Relaxed structures from a DFT study of these cases:
- solid C2H10BN (SMILES [BH3-][NH+](C)C); molecular crystal, 4 formula units per primitive cell
- gaseous C2H10BN (SMILES [BH3-][NH+](C)C); 4 formula units per primitive cell

They can include metastable forms, forms that only their symmetry keeps from distorting, and reference structures, such as a clean host or a free molecule. Many lattices were held, and may come from another functional.

The crystal (C2H10BN), relaxed in rev-vdW-DF2 with the lattice free:
{"group": "P2_1/c", "cell": {"a": 6.986, "b": 5.755, "c": 12.055, "beta": 105.42}, "sites": [["B", "4e", 0.1971, 0.0575, 0.3369], ["C", "4e", 0.1984, 0.7009, 0.4644], ["C", "4e", 0.3862, 0.6837, 0.3198], ["H", "4e", 0.0436, 0.1198, 0.3596], ["H", "4e", 0.0615, 0.733, 0.9812], ["H", "4e", 0.0848, 0.7134, 0.2894], ["H", "4e", 0.1985, 0.1068, 0.2379], ["H", "4e", 0.2013, 0.5098, 0.4682], ["H", "4e", 0.3274, 0.7275, 0.0285], ["H", "4e", 0.3424, 0.137, 0.4069], ["H", "4e", 0.3834, 0.7353, 0.2318], ["H", "4e", 0.3861, 0.0068, 0.8265], ["H", "4e", 0.4802, 0.2441, 0.62], ["N", "4e", 0.2082, 0.7191, 0.8487]]}

A free molecule (1 B, 2 C, 10 H and 1 N atoms), relaxed in rev-vdW-DF2:
14
pbc="F F F"
H -1.495 -1.694 -0.332
H 0.015 -1.172 -1.596
H -1.692 -0.062 -1.532
H -0.312 1.902 -0.922
H 1.215 0.983 -0.984
H 0.832 1.97 0.472
H 1.069 0.013 1.912
H 0.094 -1.463 1.554
H 1.457 -1.023 0.492
H -1.05 0.476 0.819
B -0.927 -0.789 -0.92
C 0.412 1.337 -0.324
C 0.649 -0.625 1.119
N -0.267 0.146 0.243
